Relaxed structures: amorphous Si at 2.215 g/cm³

A learned potential made each cell by melting and quenching, and DFT then relaxed it at 0 K.

A cell of the glass, at a fixed density (Si100), relaxed in r2SCAN+rVV10:
100
Lattice="12.8169 0 0 0 12.8169 0 0 0 12.8169" pbc="T T T"
Si 9.09 0.2 0.044
Si 6.436 2.561 0.053
Si 7.012 9.246 0.171
Si 8.564 3.796 0.257
Si 10.249 2.149 0.68
Si 3.788 11.691 0.693
Si 7.002 0.46 1.048
Si 4.235 2.842 1.225
Si 0.905 9.078 1.211
Si 3.179 9.453 1.222
Si 10.823 7.197 1.383
Si 10.372 9.583 1.852
Si 1.07 4.805 2.174
Si 6.402 6.661 2.189
Si 3.898 0.697 2.256
Si 7.94 4.829 2.289
Si 0.208 7.038 2.271
Si 12.709 12.781 2.255
Si 7.036 9.004 2.558
Si 12.343 10.487 2.588
Si 11.137 1.725 2.802
Si 3.294 4.345 3.047
Si 9.851 5.761 3.159
Si 6.056 0.592 3.348
Si 1.888 0.32 3.497
Si 3.705 9.723 3.524
Si 5.742 10.855 3.545
Si 7.315 3.011 3.727
Si 12.608 3.355 3.707
Si 8.99 9.526 3.734
Si 4.856 5.926 3.815
Si 9.511 2.128 4.526
Si 10.005 7.58 4.552
Si 12.433 7.581 4.558
Si 2.031 11.01 4.591
Si 12.77 9.872 4.815
Si 10.737 4.193 4.88
Si 3.994 7.878 4.935
Si 1.244 1.998 5.041
Si 6.314 4.658 5.248
Si 2.907 3.604 5.42
Si 8.56 10.916 5.661
Si 5.848 1.04 5.9
Si 6.196 10.791 5.859
Si 9.502 0.29 6.174
Si 5.893 8.539 6.353
Si 4.984 3.163 6.492
Si 7.086 6.443 6.665
Si 0.082 6.529 6.68
Si 9.332 7.078 6.71
Si 2.343 11.777 6.76
Si 0.746 0.744 7.008
Si 2.074 5.246 7.035
Si 11.639 10.114 6.97
Si 10.841 5.274 7.118
Si 4.615 12.295 7.115
Si 3.532 8.404 7.151
Si 9.426 9.374 7.294
Si 11.476 12.433 7.426
Si 7.662 0.822 7.556
Si 1.938 9.898 8.127
Si 0.02 8.435 8.166
Si 3.662 6.471 8.364
Si 6.017 6.37 8.777
Si 5.96 8.696 8.807
Si 4.934 2.981 8.91
Si 0.983 1.991 9.011
Si 1.516 4.227 9.061
Si 10.199 3.931 9.229
Si 8.136 9.691 9.239
Si 7.523 11.927 9.246
Si 4.461 0.674 9.285
Si 8.365 2.38 9.304
Si 11.079 12.748 9.742
Si 11.729 2.199 9.986
Si 3.51 4.285 10.288
Si 4.537 9.755 10.413
Si 2.229 10.274 10.441
Si 8.94 0.43 10.497
Si 12.225 7.621 10.476
Si 5.617 11.893 10.531
Si 2.564 1.218 10.553
Si 6.551 3.253 10.556
Si 2.954 6.57 10.637
Si 6.866 5.595 10.839
Si 0.764 5.702 10.784
Si 9.188 5.202 11.132
Si 8.832 9.182 11.501
Si 11.898 11.357 11.524
Si 0.416 9.364 11.656
Si 10.243 7.236 11.791
Si 2.248 12.206 11.828
Si 2.867 3.012 12.108
Si 4.095 8.134 12.123
Si 12.207 2.323 12.245
Si 0.85 4.122 12.661
Si 6.049 7.045 12.693
Si 9.975 10.83 12.7
Si 0.231 0.159 12.767
Si 5.987 11.448 12.776

A cell of the glass, at a fixed density (Si100), relaxed in r2SCAN+rVV10:
100
Lattice="12.8169 0 0 0 12.8169 0 0 0 12.8169" pbc="T T T"
Si 4.149 1.851 0.123
Si 0.403 9.157 0.106
Si 9.669 7.789 0.264
Si 5.045 5.344 0.565
Si 7.769 0.771 0.654
Si 6.292 8.821 0.656
Si 4.156 12.424 0.816
Si 8.729 4.567 0.928
Si 9.213 11.714 0.997
Si 12.112 6.028 1.33
Si 11.49 2.099 1.426
Si 2.411 9.092 1.376
Si 0.541 12.454 1.45
Si 5.202 3.289 1.628
Si 11.568 8.372 1.604
Si 0.936 2.009 1.788
Si 7.525 2.804 1.806
Si 1.548 5.598 1.883
Si 8.397 6.641 1.936
Si 6.203 12.355 1.945
Si 10.732 4.244 1.966
Si 6.027 6.934 1.97
Si 7.475 10.376 2.082
Si 2.515 11.352 2.154
Si 11.089 12.685 2.234
Si 2.411 7.425 3.073
Si 1.592 3.693 3.312
Si 3.892 3.381 3.656
Si 4.635 6.998 3.9
Si 9.267 7.547 3.985
Si 11.517 8.446 3.988
Si 6.293 0.612 4.091
Si 7.772 2.447 4.102
Si 10.683 4.263 4.234
Si 7.767 9.354 4.272
Si 2.883 11.998 4.428
Si 0.557 7.065 4.533
Si 11.178 0.22 4.617
Si 4.092 1.261 4.635
Si 0.078 4.732 4.842
Si 9.969 2.247 5.061
Si 5.701 8.629 5.242
Si 0.56 12.038 5.187
Si 4.668 4.991 5.278
Si 9.103 5.675 5.316
Si 7.047 4.343 5.401
Si 12.129 10.068 5.681
Si 4.619 10.758 5.822
Si 6.519 12.211 6.061
Si 8.312 10.635 6.229
Si 10.451 11.578 6.344
Si 4.078 2.288 6.76
Si 1.112 7.076 6.802
Si 12.624 5.153 7.173
Si 3.278 6.208 7.197
Si 9.725 3.161 7.266
Si 10.295 5.539 7.332
Si 6.343 7.593 7.422
Si 0.783 12.563 7.427
Si 6.093 1.283 7.54
Si 7.425 3.283 7.478
Si 0.304 9.106 7.655
Si 2.037 1.665 7.773
Si 8.141 9.023 8.034
Si 4.06 10.339 8.071
Si 4.31 8.036 8.429
Si 11.398 12.551 8.357
Si 6.615 5.288 8.534
Si 1.805 10.771 8.509
Si 0.575 3.351 8.603
Si 11.097 2.067 8.741
Si 9.71 7.4 8.799
Si 2.559 4.871 9.021
Si 11.63 8.802 9.464
Si 6.244 0.588 9.749
Si 4.699 4.16 9.681
Si 5.536 11.161 9.851
Si 2.461 1.12 9.986
Si 7.618 10.022 10.162
Si 8.064 6.266 10.324
Si 11.271 11.11 10.32
Si 4.598 1.964 10.633
Si 9.854 2.463 10.704
Si 4.079 7.566 10.726
Si 2.036 11.698 10.668
Si 2.072 6.366 10.798
Si 0.781 2.504 10.944
Si 8.173 0.813 11.115
Si 5.516 5.746 11.15
Si 0.045 7.611 11.1
Si 9.167 11.483 11.322
Si 9.451 4.706 11.475
Si 7.777 8.266 11.712
Si 4.063 11.142 11.673
Si 11.672 1.813 11.966
Si 11.182 6.24 12.021
Si 0.177 11.415 12.062
Si 4.144 9.045 12.576
Si 2.101 2.922 12.803
Si 2.717 5.197 12.754

A cell of the glass, at a fixed density (Si100), relaxed in r2SCAN+rVV10:
100
Lattice="12.8169 0 0 0 12.8169 0 0 0 12.8169" pbc="T T T"
Si 10.342 9.188 0.149
Si 5.64 5.391 0.459
Si 2.127 6.936 0.503
Si 10.578 6.871 0.46
Si 7.67 11.457 0.872
Si 6.782 3.402 0.956
Si 5.425 12.097 1.118
Si 12.745 7.486 1.182
Si 4.7 9.888 1.22
Si 3.378 5.115 1.259
Si 0.862 9.801 1.288
Si 3.143 2.777 1.382
Si 10.969 0.886 1.738
Si 6.889 9.322 1.701
Si 6.711 7.003 1.8
Si 2.81 8.707 1.89
Si 1.845 0.874 2.004
Si 8.961 6.275 2.189
Si 9.338 12.172 2.416
Si 5.233 2.521 2.476
Si 8.398 4.047 2.507
Si 10.131 10.023 2.515
Si 5.36 0.335 3.085
Si 12.713 0.334 3.185
Si 9.917 2.464 3.185
Si 0.608 10.888 3.422
Si 3.394 5.807 3.51
Si 12.641 7.403 3.463
Si 3.185 0.149 3.75
Si 8.138 9.432 3.681
Si 5.274 7.203 3.81
Si 2.081 7.671 3.872
Si 11.747 9.471 4.162
Si 8.748 7.307 4.317
Si 8.878 0.625 4.457
Si 7.519 4.171 4.71
Si 5.463 3.113 4.782
Si 11.252 3.515 4.805
Si 2.66 10.901 4.779
Si 12.077 5.708 4.913
Si 6.648 12.722 4.922
Si 2.282 1.973 4.974
Si 3.378 4.053 5.017
Si 4.64 9.29 5.028
Si 12.779 1.763 5.054
Si 6.85 6.313 5.243
Si 6.784 10.417 5.354
Si 10.141 6.509 5.935
Si 1.593 8.35 6.042
Si 5.268 1.294 6.242
Si 9.396 4.256 6.197
Si 11.455 9.876 6.507
Si 0.873 6.159 6.564
Si 9.748 0.403 6.699
Si 2.985 1.097 6.995
Si 12.004 0.928 7.062
Si 2.597 4.71 7.071
Si 3.68 8.499 7.084
Si 2.259 11.667 7.056
Si 6.364 6.276 7.554
Si 7.455 10.264 7.624
Si 9.689 11.076 7.638
Si 12.791 11.553 7.572
Si 10.815 7.912 7.656
Si 4.071 6.334 7.922
Si 6.237 1.156 8.293
Si 8.53 1.487 8.392
Si 12.368 6.409 8.424
Si 2.121 2.79 8.479
Si 9.088 3.788 8.488
Si 3.648 10.406 8.459
Si 5.75 11.613 8.589
Si 7.237 8.145 8.677
Si 12.479 2.382 8.941
Si 7.048 4.767 9.217
Si 11.214 4.476 9.317
Si 11.313 11.401 9.457
Si 9.441 7.821 9.562
Si 5.778 2.889 9.807
Si 3.788 5.876 10.204
Si 3.517 3.451 10.256
Si 11.258 0.807 10.446
Si 12.709 7.554 10.45
Si 8.878 0.876 10.64
Si 2.862 9.666 10.633
Si 6.57 8.261 10.926
Si 5.895 11.582 10.867
Si 10.769 6.237 10.976
Si 2.177 7.412 11.041
Si 6.017 6.014 11.051
Si 11.97 9.818 11.143
Si 8.704 9.281 11.304
Si 8.157 11.569 11.391
Si 7 2.112 11.739
Si 4.908 9.667 11.722
Si 3.244 1.883 12.009
Si 1.185 10.792 11.972
Si 5.21 0.613 12.059
Si 12.128 0.835 12.547
Si 1.543 0.275 12.571

A cell of the glass, at a fixed density (Si100), relaxed in r2SCAN+rVV10:
100
Lattice="12.8169 0 0 0 12.8169 0 0 0 12.8169" pbc="T T T"
Si 12.183 7.14 0.024
Si 3.402 8.263 0.203
Si 4.807 11.979 0.308
Si 2.882 10.613 0.412
Si 12.142 11.026 0.449
Si 9.084 9.148 0.604
Si 6.656 2.5 0.685
Si 11.236 3.625 0.894
Si 2.359 4.817 0.962
Si 2.398 2.392 1.124
Si 8.327 0.924 1.22
Si 4.594 1.448 1.162
Si 0.089 5.209 1.242
Si 7.214 4.679 1.347
Si 9.545 5.184 1.468
Si 6.958 8.91 1.566
Si 12.459 8.915 1.567
Si 10.402 1.744 2.069
Si 5.898 10.857 2.053
Si 2.97 6.829 2.22
Si 11.857 12.676 2.176
Si 10.348 9.282 2.531
Si 3.6 10.702 2.584
Si 1.114 1.057 2.762
Si 7.085 12.531 3.022
Si 1.082 7.98 3.213
Si 5.039 0.901 3.382
Si 6.496 5.513 3.38
Si 0.006 5.897 3.424
Si 10.466 5.828 3.603
Si 7.083 7.776 3.654
Si 10.521 11.286 3.689
Si 2.928 12.603 3.663
Si 4.302 5.969 4.073
Si 9.421 7.839 4.086
Si 10.474 2.283 4.365
Si 0.041 2.177 4.57
Si 8.418 11.785 4.79
Si 0.952 4.32 4.957
Si 4.964 2.152 5.316
Si 3.379 4.088 5.348
Si 9.908 4.361 5.298
Si 7.607 4.755 5.294
Si 5.317 7.649 5.377
Si 0.607 8.864 5.361
Si 11.51 10.256 5.51
Si 8.959 1.036 5.678
Si 2.465 12.256 5.901
Si 7.181 2.626 6.097
Si 10.188 8.372 6.22
Si 0.653 0.791 6.348
Si 2.103 10.057 6.641
Si 4.338 0.396 6.807
Si 6.733 6.416 6.812
Si 12.712 5.175 6.904
Si 12.246 7.475 6.916
Si 7.624 10.561 6.875
Si 4.235 9.094 7.001
Si 12.03 11.909 7.038
Si 8.147 8.253 7.401
Si 5.358 11.146 7.419
Si 10.126 0.322 7.579
Si 10.584 4.449 7.592
Si 3.644 4.024 7.742
Si 0.567 2.082 8.287
Si 7.196 3.24 8.368
Si 1.384 4.284 8.399
Si 0.613 10.547 8.428
Si 11.041 2.244 8.47
Si 5.647 5.033 8.497
Si 8.925 11.451 8.639
Si 4.011 1.777 8.671
Si 12.169 8.63 9.061
Si 4.243 8.536 9.387
Si 6.17 1.53 9.557
Si 4.15 10.895 9.572
Si 2.056 1.193 9.818
Si 8.324 8.202 9.752
Si 10.12 9.738 9.86
Si 1.955 11.698 9.934
Si 7.512 12.54 10.185
Si 8.569 3.84 10.257
Si 0.709 4.755 10.568
Si 6.257 8.968 10.643
Si 10.254 2.172 10.673
Si 0.352 7.165 10.706
Si 5.142 4.766 10.827
Si 2.709 7.407 10.926
Si 8.529 6.157 10.963
Si 5.844 11.237 11.105
Si 6.582 2.99 11.262
Si 2.891 5.116 11.49
Si 12.187 2.996 11.684
Si 9.121 0.216 11.833
Si 1.281 1.531 12.035
Si 10.129 10.81 12.016
Si 1.2 11.888 12.191
Si 6.536 5.94 12.272
Si 5.692 8.02 12.696
Si 9.83 6.962 12.751

A cell of the glass, at a fixed density (Si100), relaxed in r2SCAN+rVV10:
100
Lattice="12.8169 0 0 0 12.8169 0 0 0 12.8169" pbc="T T T"
Si 1.898 6.57 0.062
Si 6.216 2.855 0.219
Si 11.583 0.415 0.251
Si 10.278 3.84 0.359
Si 9.243 0.047 0.754
Si 1.617 2.002 0.792
Si 6.016 6.713 0.842
Si 2.156 8.8 0.815
Si 12.805 9.642 0.839
Si 6.83 10.081 0.837
Si 12.103 2.507 1.227
Si 8.36 6.984 1.164
Si 6.391 12.293 1.321
Si 2.206 12.573 1.392
Si 0.011 11.842 1.606
Si 2.555 5.409 1.984
Si 3.025 3.121 2.203
Si 9.647 5.274 2.169
Si 5.337 2.553 2.433
Si 8.038 8.91 2.418
Si 11.824 8.551 2.692
Si 4.652 6.269 2.785
Si 9.765 12.252 3.095
Si 2.619 9.448 3.179
Si 9.977 9.877 3.232
Si 11.483 6.29 3.416
Si 6.094 0.557 3.547
Si 12.342 2.242 3.637
Si 12.007 12.735 3.599
Si 0.945 5.383 3.739
Si 2.658 11.808 3.659
Si 5.813 4.43 3.755
Si 8.165 4.55 3.838
Si 1.653 3.127 4.106
Si 3.827 7.818 4.419
Si 0.632 8.831 4.392
Si 7.472 8.482 4.65
Si 8.375 0.45 4.703
Si 4.188 0.179 5.017
Si 8.885 2.727 5.127
Si 0.756 12.028 5.148
Si 8.312 6.358 5.332
Si 1.713 6.949 5.272
Si 9.613 9.125 5.438
Si 11.175 2.952 5.658
Si 10.563 6.848 5.72
Si 2.723 2.032 5.893
Si 5.508 8.461 5.914
Si 5.63 4.353 6.138
Si 0.123 10.116 6.321
Si 6.44 6.469 6.77
Si 1.049 0.726 6.887
Si 7.39 2.966 6.917
Si 11.606 4.959 6.937
Si 9.593 12.659 6.929
Si 10.624 10.523 7.007
Si 0.845 6.099 7.313
Si 4.681 12.276 7.257
Si 11.55 1.291 7.356
Si 3.887 3.403 7.409
Si 5.377 9.998 7.716
Si 6.342 1.088 7.932
Si 1.662 10.162 8.173
Si 2.513 4.962 8.388
Si 10.576 7.364 8.372
Si 2.46 12.359 8.357
Si 9.585 9.46 8.835
Si 8.23 0.241 8.952
Si 8.429 3.737 8.956
Si 10.278 5.136 8.978
Si 6.098 6.441 9.042
Si 3.587 9.066 9.037
Si 0.018 7.266 9.244
Si 7.248 9.746 9.159
Si 5.188 2.598 9.269
Si 3.818 6.734 9.307
Si 11.558 1.717 9.697
Si 6.482 4.434 10.007
Si 0.924 9.215 10.144
Si 9.239 1.923 10.218
Si 1.849 4.243 10.529
Si 7.213 11.648 10.53
Si 1.899 0.048 10.605
Si 7.068 7.893 10.589
Si 12.351 12.658 10.918
Si 0.212 5.838 11.234
Si 10.021 9.442 11.186
Si 2.392 2.163 11.438
Si 10.684 5.391 11.363
Si 3.52 5.69 11.431
Si 4.739 1.877 11.461
Si 3.297 9.41 11.547
Si 12.146 10.26 11.461
Si 9.162 7.309 11.756
Si 5.407 12.532 11.933
Si 5.666 4.94 12.193
Si 3.221 11.674 12.164
Si 5.54 8.589 12.297
Si 8.562 10.974 12.304
Si 8.579 2.194 12.564

A cell of the glass, at a fixed density (Si100), relaxed in r2SCAN+rVV10:
100
Lattice="12.8169 0 0 0 12.8169 0 0 0 12.8169" pbc="T T T"
Si 4.453 1.826 0.185
Si 3.139 6.399 0.191
Si 9.376 5.41 0.315
Si 1.103 12.237 0.531
Si 11.387 9.742 0.617
Si 1.375 4.915 0.675
Si 2.07 9.996 0.799
Si 11.591 12.074 0.838
Si 9.191 9.207 1.108
Si 7.671 3.948 1.169
Si 7.62 11.077 1.288
Si 2.76 3.114 1.384
Si 9.082 2.094 1.546
Si 6.055 7.522 1.812
Si 0.282 8.871 2.011
Si 3.959 10.845 1.989
Si 4.182 0.395 2.129
Si 1.88 1.069 2.126
Si 10.631 5.821 2.243
Si 0.089 6.441 2.397
Si 3.932 6.6 2.385
Si 6.03 9.787 2.412
Si 7.919 0.276 2.719
Si 9.437 7.798 3.006
Si 9.961 3.703 3.166
Si 3.796 4.306 3.227
Si 11.52 12.178 3.19
Si 7.671 4.416 3.474
Si 7.437 6.736 3.557
Si 0.203 1.063 3.812
Si 5.773 0.482 3.884
Si 12.393 10.117 3.943
Si 3.666 8.05 4.22
Si 3.323 10.412 4.182
Si 9.477 12.516 4.373
Si 11.57 2.802 4.579
Si 5.694 3.932 4.635
Si 10.396 9.098 4.743
Si 6.645 9.824 4.742
Si 0.079 6.528 4.943
Si 5.878 7.631 5.108
Si 2.41 3.844 5.157
Si 1.349 10.864 5.344
Si 5.139 11.475 5.27
Si 8.72 10.591 5.532
Si 5.389 1.893 5.741
Si 0.192 4.301 5.661
Si 1.161 0.345 5.845
Si 2.116 7.407 5.848
Si 10.251 1.35 5.871
Si 5.408 5.636 6.237
Si 9.085 5.996 6.188
Si 10.972 7.397 6.172
Si 3.009 1.866 6.29
Si 3.127 5.483 6.647
Si 2.033 9.452 7.068
Si 12.01 0.441 7.229
Si 5.517 11.774 7.606
Si 9.025 2.145 7.709
Si 10.09 4.389 7.697
Si 7.849 11.01 7.794
Si 12.397 4.205 7.947
Si 11.199 8.952 8.035
Si 7.991 6.709 8.209
Si 6.287 5.132 8.308
Si 11.075 11.446 8.433
Si 6.89 2.762 8.516
Si 3.807 10.271 8.459
Si 3.212 2.349 8.649
Si 0.577 9.161 8.805
Si 2.894 4.78 8.852
Si 9.128 12.752 8.872
Si 5.231 1.025 8.952
Si 12.298 2.073 8.974
Si 7.884 8.962 9.136
Si 9.642 5.748 9.533
Si 0.745 5.284 9.746
Si 4.629 6.087 9.687
Si 9.956 8.063 10.133
Si 4.298 8.581 10.057
Si 12.596 10.928 10.102
Si 1.476 1.884 10.194
Si 3.277 11.618 10.335
Si 0.763 7.601 10.51
Si 7.642 2.683 10.795
Si 6.357 9.367 10.916
Si 1.273 12.498 11.029
Si 8.464 0.382 11.106
Si 11.301 2.603 11.126
Si 4.926 0.174 11.236
Si 9.528 4.122 11.188
Si 11.801 9.027 11.27
Si 0.537 3.718 11.527
Si 2.614 8.377 11.793
Si 5.095 5.609 11.885
Si 6.806 11.612 11.888
Si 6.507 7.47 12.344
Si 8.797 7.515 12.309
Si 6.059 3.471 12.383
Si 10.273 0.958 12.575
